Relaxed surfaces of SiNi6Ga2Cu3 (P-3m1)

Miller indices refer to the conventional cell with roughly a = 5.0 Å, c = 12.3 Å. A slab's termination, or an adsorbate's site, needn't be the most stable one. Unless it was free, the lattice is the bulk crystal's, which may come from another functional.

A (0001) slab (6 Cu, 4 Ga, 12 Ni and 2 Si atoms), relaxed in RPBE:
24
Lattice="5.1409 0 0 -2.5705 4.4522 0 0 0 24.5221" pbc="T T F"
Cu 1.284 0.741 7.092
Cu 3.857 0.741 7.092
Ga 0 2.968 7.077
Cu 2.57 2.969 7.092
Ni 2.57 0.009 9.22
Ni 1.293 2.222 9.22
Ni 3.848 2.222 9.22
Ga 0 0 9.276
Si 2.57 1.484 11.223
Ni 0 1.509 11.279
Ni -1.264 3.698 11.279
Ni 1.264 3.698 11.279
Ni 1.307 0.754 13.243
Ni 3.834 0.754 13.243
Ni 2.57 2.944 13.243
Si 0 2.968 13.299
Ga 0 0 15.246
Ni -1.278 2.23 15.302
Ni 1.278 2.23 15.302
Ni 0 4.444 15.302
Cu 0 1.483 17.43
Ga 2.57 1.484 17.445
Cu -1.286 3.711 17.43
Cu 1.286 3.711 17.43

A (0001) slab with C added as an adsorbate (1 C, 18 Cu, 12 Ga, 36 Ni and 6 Si atoms), relaxed in RPBE with the first 36 atoms held:
73
Lattice="0 8.9044 0 -7.7114 4.4522 0 0 0 24.5221" pbc="T T F"
Cu -1.284 0.741 5.842
Ga -5.141 2.968 5.827
Cu -2.57 2.969 5.842
Ga 0 2.968 5.827
Cu -6.427 5.194 5.842
Cu -3.855 5.194 5.842
Cu -1.286 5.194 5.842
Cu -5.141 7.421 5.842
Ga -2.57 7.42 5.827
Cu 0 7.421 5.842
Cu -6.425 9.646 5.842
Cu -3.857 9.646 5.842
Ga 0 0 8.026
Ni -3.848 2.222 7.97
Ni -1.293 2.222 7.97
Ni -5.141 4.461 7.97
Ga -2.57 4.452 8.026
Ni 0 4.461 7.97
Ni -6.419 6.674 7.97
Ni -3.863 6.674 7.97
Ni -1.278 6.674 7.97
Ga -5.141 8.904 8.026
Ni -2.57 8.913 7.97
Ni -6.434 11.126 7.97
Si -2.57 1.484 9.973
Ni 0 1.509 10.029
Ni -6.405 3.698 10.029
Ni -3.877 3.698 10.029
Ni -1.264 3.698 10.029
Si -5.141 5.936 9.973
Si 0 5.936 9.973
Ni -2.57 5.961 10.029
Ni -6.447 8.15 10.029
Ni -3.834 8.15 10.029
Ni -1.307 8.15 10.029
Ni -5.141 10.413 10.029
Ni -1.305 0.753 11.981
Ni -2.561 2.938 11.992
Si -5.136 2.965 12.045
Ni -6.409 5.208 11.989
Ni -3.879 5.203 12.003
Ni -1.267 5.202 11.996
Ni -5.139 7.401 11.996
Ni -0.003 7.398 11.989
Ni -6.446 9.662 12.003
Ni -3.824 9.653 11.992
Si -0.017 2.95 12.051
Si -2.564 7.444 12.051
Ga -0.025 0.014 13.988
Ni -3.88 2.24 14.019
Ga -2.579 4.433 13.999
Ni -0.007 4.428 14.045
Ni -6.437 6.689 14.044
Ni -3.838 6.696 14.045
Ni -1.3 6.682 14.044
Ga -5.128 8.921 13.999
Ni -1.29 2.213 14.056
Ni -5.166 4.452 14.052
Ni -2.561 8.915 14.056
Ni -6.439 11.153 14.052
Ga -0.018 5.896 16.124
Ga -5.115 5.973 16.124
Cu -6.452 3.725 16.168
Cu -3.902 3.731 16.171
Cu -1.335 3.683 16.169
Cu -2.587 5.917 16.165
Cu -7.663 6.019 16.193
Cu -1.333 8.079 16.193
Cu -6.418 8.187 16.165
Cu -3.857 8.219 16.169
Cu -5.182 10.419 16.171
Ga -2.82 1.628 16.871
C -1.165 0.673 17.287

A (0001) slab with C added as an adsorbate (1 C, 18 Cu, 12 Ga, 36 Ni and 6 Si atoms), relaxed in RPBE with the first 36 atoms held:
73
Lattice="0 8.9044 0 -7.7114 4.4522 0 0 0 24.5221" pbc="T T F"
Cu -1.284 0.741 5.842
Ga -5.141 2.968 5.827
Cu -2.57 2.969 5.842
Ga 0 2.968 5.827
Cu -6.427 5.194 5.842
Cu -3.855 5.194 5.842
Cu -1.286 5.194 5.842
Cu -5.141 7.421 5.842
Ga -2.57 7.42 5.827
Cu 0 7.421 5.842
Cu -6.425 9.646 5.842
Cu -3.857 9.646 5.842
Ga 0 0 8.026
Ni -3.848 2.222 7.97
Ni -1.293 2.222 7.97
Ni -5.141 4.461 7.97
Ga -2.57 4.452 8.026
Ni 0 4.461 7.97
Ni -6.419 6.674 7.97
Ni -3.863 6.674 7.97
Ni -1.278 6.674 7.97
Ga -5.141 8.904 8.026
Ni -2.57 8.913 7.97
Ni -6.434 11.126 7.97
Si -2.57 1.484 9.973
Ni 0 1.509 10.029
Ni -6.405 3.698 10.029
Ni -3.877 3.698 10.029
Ni -1.264 3.698 10.029
Si -5.141 5.936 9.973
Si 0 5.936 9.973
Ni -2.57 5.961 10.029
Ni -6.447 8.15 10.029
Ni -3.834 8.15 10.029
Ni -1.307 8.15 10.029
Ni -5.141 10.413 10.029
Si -5.223 3.016 11.948
Ni -2.512 2.941 11.984
Si -0.009 2.967 12.05
Ni -6.411 5.202 12.009
Ni -3.867 5.206 12
Ni -1.251 5.22 11.992
Ni -5.146 7.378 11.992
Si -2.574 7.429 12.05
Ni -3.803 9.609 11.984
Ni -6.443 9.65 12
Ni -7.711 11.856 12.009
Ni -1.291 0.745 12.059
Ni -3.958 2.285 13.871
Ga -2.543 4.518 13.976
Ni -6.487 6.661 14.047
Ni -1.301 6.74 14.047
Ga -5.185 8.848 13.976
Ga -7.705 4.448 14.056
Ni -0.025 4.418 14.081
Ni -5.127 4.46 14.053
Ni -3.839 6.717 14.081
Ni -6.426 11.114 14.053
Ni -1.397 2.226 14.241
Ni -2.626 9.001 14.241
C -2.932 1.693 15.247
Cu -3.625 3.545 16.124
Cu -4.883 10.271 16.124
Cu -6.247 3.607 16.191
Ga -4.994 5.826 16.199
Cu -2.419 5.837 16.19
Cu -6.265 8.081 16.19
Ga -7.543 10.316 16.199
Cu -1.098 3.641 16.338
Cu -7.557 5.854 16.28
Cu -3.702 8.034 16.338
Cu -1.137 8.07 16.28
Ga -2.24 1.293 17.284

A (0001) slab with C added as an adsorbate (1 C, 18 Cu, 12 Ga, 36 Ni and 6 Si atoms), relaxed in RPBE with the first 36 atoms held:
73
Lattice="0 8.9044 0 -7.7114 4.4522 0 0 0 24.5221" pbc="T T F"
Cu -1.284 0.741 5.842
Ga -5.141 2.968 5.827
Cu -2.57 2.969 5.842
Ga 0 2.968 5.827
Cu -6.427 5.194 5.842
Cu -3.855 5.194 5.842
Cu -1.286 5.194 5.842
Cu -5.141 7.421 5.842
Ga -2.57 7.42 5.827
Cu 0 7.421 5.842
Cu -6.425 9.646 5.842
Cu -3.857 9.646 5.842
Ga 0 0 8.026
Ni -3.848 2.222 7.97
Ni -1.293 2.222 7.97
Ni -5.141 4.461 7.97
Ga -2.57 4.452 8.026
Ni 0 4.461 7.97
Ni -6.419 6.674 7.97
Ni -3.863 6.674 7.97
Ni -1.278 6.674 7.97
Ga -5.141 8.904 8.026
Ni -2.57 8.913 7.97
Ni -6.434 11.126 7.97
Si -2.57 1.484 9.973
Ni 0 1.509 10.029
Ni -6.405 3.698 10.029
Ni -3.877 3.698 10.029
Ni -1.264 3.698 10.029
Si -5.141 5.936 9.973
Si 0 5.936 9.973
Ni -2.57 5.961 10.029
Ni -6.447 8.15 10.029
Ni -3.834 8.15 10.029
Ni -1.307 8.15 10.029
Ni -5.141 10.413 10.029
Ni -1.304 0.763 11.99
Si -5.135 2.972 12.038
Ni -2.57 2.952 12.005
Si -0.006 2.972 12.038
Ni -6.398 5.2 11.99
Ni -3.87 5.202 12.005
Ni -1.271 5.202 12.005
Ni -5.132 7.393 11.99
Si -2.57 7.413 12.038
Ni -0.009 7.393 11.99
Ni -6.454 9.652 11.99
Ni -3.837 9.668 11.99
Ga 0 0 13.986
Ga -2.57 4.452 14.036
Ni -6.455 6.695 14.016
Ga -5.141 8.904 13.986
Ni -2.57 8.871 14.016
Ni -6.397 11.147 14.016
Ni -3.857 2.238 14.066
Ni -1.284 2.238 14.066
Ni -5.132 4.445 14.066
Ni -0.009 4.445 14.066
Ni -3.845 6.674 14.066
Ni -1.296 6.674 14.066
Ga -5.175 5.956 16.138
Ga -2.57 10.349 16.138
Ga -7.677 10.408 16.138
Cu -7.699 5.92 16.165
Cu -6.406 8.16 16.165
Cu -3.863 8.181 16.165
Cu -1.278 8.181 16.165
Cu -5.153 10.372 16.165
Cu -6.446 12.612 16.165
Cu -3.953 3.654 16.283
Cu -1.188 3.654 16.283
Cu -2.57 6.049 16.283
C -2.57 4.452 17.255

A (0001) slab with C added as an adsorbate (1 C, 18 Cu, 12 Ga, 36 Ni and 6 Si atoms), relaxed in RPBE with the first 36 atoms held:
73
Lattice="0 8.9044 0 -7.7114 4.4522 0 0 0 24.5221" pbc="T T F"
Cu -1.284 0.741 5.842
Ga -5.141 2.968 5.827
Cu -2.57 2.969 5.842
Ga 0 2.968 5.827
Cu -6.427 5.194 5.842
Cu -3.855 5.194 5.842
Cu -1.286 5.194 5.842
Cu -5.141 7.421 5.842
Ga -2.57 7.42 5.827
Cu 0 7.421 5.842
Cu -6.425 9.646 5.842
Cu -3.857 9.646 5.842
Ga 0 0 8.026
Ni -3.848 2.222 7.97
Ni -1.293 2.222 7.97
Ni -5.141 4.461 7.97
Ga -2.57 4.452 8.026
Ni 0 4.461 7.97
Ni -6.419 6.674 7.97
Ni -3.863 6.674 7.97
Ni -1.278 6.674 7.97
Ga -5.141 8.904 8.026
Ni -2.57 8.913 7.97
Ni -6.434 11.126 7.97
Si -2.57 1.484 9.973
Ni 0 1.509 10.029
Ni -6.405 3.698 10.029
Ni -3.877 3.698 10.029
Ni -1.264 3.698 10.029
Si -5.141 5.936 9.973
Si 0 5.936 9.973
Ni -2.57 5.961 10.029
Ni -6.447 8.15 10.029
Ni -3.834 8.15 10.029
Ni -1.307 8.15 10.029
Ni -5.141 10.413 10.029
Ni -1.3 0.755 12.003
Ni -2.567 2.948 12.003
Si -5.141 2.968 12.037
Si 0 2.968 11.98
Ni -6.411 5.208 12.003
Ni -3.884 5.211 12.001
Ni -1.266 5.201 12.003
Ni -5.145 7.401 12.003
Si -2.57 7.42 12.037
Ni 0 7.387 12.001
Ni -6.445 9.653 12.003
Ni -3.827 9.663 12.001
Ga -2.597 4.467 14.005
Ga -5.115 8.919 14.005
Ga 0 8.874 14.005
Ni -3.857 2.242 14.065
Ni -1.268 2.236 14.073
Ni -5.154 4.443 14.065
Ni 0 4.433 14.073
Ni -6.443 6.688 14.073
Ni -3.854 6.694 14.065
Ni -1.299 6.672 14.065
Ni -2.558 8.895 14.065
Ni -6.412 11.124 14.065
C 0 2.968 15.285
Cu -6.422 3.722 16.2
Cu -3.847 3.701 16.2
Cu -2.558 5.934 16.2
Cu -3.864 8.153 16.2
Cu -1.289 8.174 16.2
Cu -5.153 10.386 16.2
Ga -5.096 5.91 16.251
Ga 0 5.989 16.251
Ga -2.616 10.362 16.251
Cu 0 1.412 16.476
Cu -1.348 3.746 16.476
Cu -6.364 8.198 16.476

A (0001) slab (18 Cu, 12 Ga, 36 Ni and 6 Si atoms), relaxed in RPBE with the first 36 atoms held:
72
Lattice="0 8.9044 0 -7.7114 4.4522 0 0 0 24.5221" pbc="T T F"
Cu -1.284 0.741 5.842
Ga -5.141 2.968 5.827
Cu -2.57 2.969 5.842
Ga 0 2.968 5.827
Cu -6.427 5.194 5.842
Cu -3.855 5.194 5.842
Cu -1.286 5.194 5.842
Cu -5.141 7.421 5.842
Ga -2.57 7.42 5.827
Cu 0 7.421 5.842
Cu -6.425 9.646 5.842
Cu -3.857 9.646 5.842
Ga 0 0 8.026
Ni -3.848 2.222 7.97
Ni -1.293 2.222 7.97
Ni -5.141 4.461 7.97
Ga -2.57 4.452 8.026
Ni 0 4.461 7.97
Ni -6.419 6.674 7.97
Ni -3.863 6.674 7.97
Ni -1.278 6.674 7.97
Ga -5.141 8.904 8.026
Ni -2.57 8.913 7.97
Ni -6.434 11.126 7.97
Si -2.57 1.484 9.973
Ni 0 1.509 10.029
Ni -6.405 3.698 10.029
Ni -3.877 3.698 10.029
Ni -1.264 3.698 10.029
Si -5.141 5.936 9.973
Si 0 5.936 9.973
Ni -2.57 5.961 10.029
Ni -6.447 8.15 10.029
Ni -3.834 8.15 10.029
Ni -1.307 8.15 10.029
Ni -5.141 10.413 10.029
Ni -1.307 0.754 11.995
Ni -2.571 2.944 11.995
Ni -6.406 5.207 11.995
Ni -3.877 5.207 11.995
Ni -1.265 5.206 11.995
Ni -5.141 7.397 11.995
Ni -0.001 7.396 11.995
Ni -6.448 9.659 11.995
Ni -3.835 9.659 11.995
Si -5.142 2.969 12.05
Si -0.001 2.969 12.051
Si -2.572 7.421 12.051
Ga -0.001 0 13.997
Ga -2.571 4.453 13.997
Ga -5.142 8.905 13.997
Ni -3.863 2.23 14.055
Ni -1.28 2.23 14.057
Ni -5.142 4.445 14.055
Ni -0.001 4.445 14.055
Ni -6.435 6.683 14.054
Ni -3.85 6.683 14.055
Ni -1.294 6.683 14.054
Ni -2.571 8.898 14.057
Ni -6.42 11.135 14.055
Ga -2.572 1.485 16.212
Cu 0 1.482 16.182
Cu -6.424 3.709 16.182
Cu -3.852 3.709 16.182
Cu -1.284 3.709 16.183
Ga -5.142 5.936 16.203
Cu -2.569 5.934 16.181
Ga 0 5.937 16.203
Cu -6.423 8.162 16.181
Cu -3.854 8.162 16.183
Cu -1.283 8.163 16.182
Cu -5.138 10.386 16.182

A (0001) slab with CH3 added as an adsorbate (1 C, 18 Cu, 12 Ga, 3 H, 36 Ni and 6 Si atoms), relaxed in RPBE with the first 36 atoms held:
76
Lattice="0 8.9044 0 -7.7114 4.4522 0 0 0 24.5221" pbc="T T F"
Cu -1.284 0.741 5.842
Ga -5.141 2.968 5.827
Cu -2.57 2.969 5.842
Ga 0 2.968 5.827
Cu -6.427 5.194 5.842
Cu -3.855 5.194 5.842
Cu -1.286 5.194 5.842
Cu -5.141 7.421 5.842
Ga -2.57 7.42 5.827
Cu 0 7.421 5.842
Cu -6.425 9.646 5.842
Cu -3.857 9.646 5.842
Ga 0 0 8.026
Ni -3.848 2.222 7.97
Ni -1.293 2.222 7.97
Ni -5.141 4.461 7.97
Ga -2.57 4.452 8.026
Ni 0 4.461 7.97
Ni -6.419 6.674 7.97
Ni -3.863 6.674 7.97
Ni -1.278 6.674 7.97
Ga -5.141 8.904 8.026
Ni -2.57 8.913 7.97
Ni -6.434 11.126 7.97
Si -2.57 1.484 9.973
Ni 0 1.509 10.029
Ni -6.405 3.698 10.029
Ni -3.877 3.698 10.029
Ni -1.264 3.698 10.029
Si -5.141 5.936 9.973
Si 0 5.936 9.973
Ni -2.57 5.961 10.029
Ni -6.447 8.15 10.029
Ni -3.834 8.15 10.029
Ni -1.307 8.15 10.029
Ni -5.141 10.413 10.029
Ni -1.302 0.768 12
Ni -2.57 2.946 11.996
Si -5.13 2.974 12.035
Si -0.011 2.974 12.035
Ni -6.396 5.196 12
Ni -3.875 5.205 11.996
Ni -1.266 5.205 11.996
Ni -5.127 7.393 12
Si -2.57 7.408 12.035
Ni -0.014 7.393 12
Ni -6.457 9.648 12
Ni -3.839 9.672 12
Ga 0 0 13.99
Ga -2.57 4.452 13.986
Ni -6.45 6.692 14.025
Ga -5.141 8.904 13.99
Ni -2.57 8.877 14.025
Ni -6.403 11.144 14.025
Ni -3.855 2.242 14.071
Ni -1.286 2.242 14.071
Ni -5.127 4.445 14.071
Ni -0.014 4.445 14.071
Ni -3.842 6.67 14.071
Ni -1.299 6.67 14.071
Ga -5.198 5.969 16.119
Ga -2.57 10.322 16.119
Ga -7.654 10.422 16.119
Cu -0.022 1.483 16.178
Cu -6.416 3.73 16.178
Cu -3.839 3.72 16.222
Cu -1.301 3.72 16.222
Cu -2.57 5.918 16.222
Cu -3.868 8.144 16.178
Cu -1.273 8.144 16.178
Cu -6.436 8.182 16.178
Cu -5.119 10.387 16.178
C -2.57 4.452 17.962
H -3.453 3.942 18.389
H -1.688 3.942 18.389
H -2.57 5.472 18.389

A (0001) slab with CH3 added as an adsorbate (1 C, 18 Cu, 12 Ga, 3 H, 36 Ni and 6 Si atoms), relaxed in RPBE with the first 36 atoms held:
76
Lattice="0 8.9044 0 -7.7114 4.4522 0 0 0 24.5221" pbc="T T F"
Cu -1.284 0.741 5.842
Ga -5.141 2.968 5.827
Cu -2.57 2.969 5.842
Ga 0 2.968 5.827
Cu -6.427 5.194 5.842
Cu -3.855 5.194 5.842
Cu -1.286 5.194 5.842
Cu -5.141 7.421 5.842
Ga -2.57 7.42 5.827
Cu 0 7.421 5.842
Cu -6.425 9.646 5.842
Cu -3.857 9.646 5.842
Ga 0 0 8.026
Ni -3.848 2.222 7.97
Ni -1.293 2.222 7.97
Ni -5.141 4.461 7.97
Ga -2.57 4.452 8.026
Ni 0 4.461 7.97
Ni -6.419 6.674 7.97
Ni -3.863 6.674 7.97
Ni -1.278 6.674 7.97
Ga -5.141 8.904 8.026
Ni -2.57 8.913 7.97
Ni -6.434 11.126 7.97
Si -2.57 1.484 9.973
Ni 0 1.509 10.029
Ni -6.405 3.698 10.029
Ni -3.877 3.698 10.029
Ni -1.264 3.698 10.029
Si -5.141 5.936 9.973
Si 0 5.936 9.973
Ni -2.57 5.961 10.029
Ni -6.447 8.15 10.029
Ni -3.834 8.15 10.029
Ni -1.307 8.15 10.029
Ni -5.141 10.413 10.029
Ni -1.299 0.77 12.001
Ni -2.568 2.945 11.996
Si -5.131 2.974 12.032
Si -0.011 2.975 12.038
Ni -6.395 5.198 12
Ni -3.872 5.203 11.998
Ni -1.264 5.203 11.996
Ni -5.128 7.391 12
Si -2.57 7.409 12.032
Ni -0.01 7.393 11.994
Ni -6.457 9.644 12.001
Ni -3.837 9.669 11.994
Ga 0 0.002 13.988
Ga -2.563 4.448 13.99
Ni -6.45 6.692 14.033
Ga -5.143 8.904 13.988
Ni -2.572 8.877 14.021
Ni -6.403 11.146 14.021
Ni -3.858 2.233 14.057
Ni -1.288 2.248 14.083
Ni -5.129 4.447 14.067
Ni -0.02 4.444 14.083
Ni -3.845 6.671 14.067
Ni -1.292 6.677 14.057
Ga -5.194 5.967 16.133
Ga -2.578 10.322 16.11
Ga -7.658 10.428 16.11
Cu -0.025 1.491 16.174
Cu -6.42 3.734 16.184
Cu -3.863 3.708 16.178
Cu -2.572 5.943 16.178
Cu -3.873 8.145 16.184
Cu -6.445 8.181 16.174
Cu -1.274 8.152 16.176
Cu -5.126 10.383 16.176
Cu -1.339 3.741 16.304
C -2.288 4.289 18.141
H -3.206 4.819 18.433
H -2.342 3.293 18.598
H -1.452 4.834 18.598
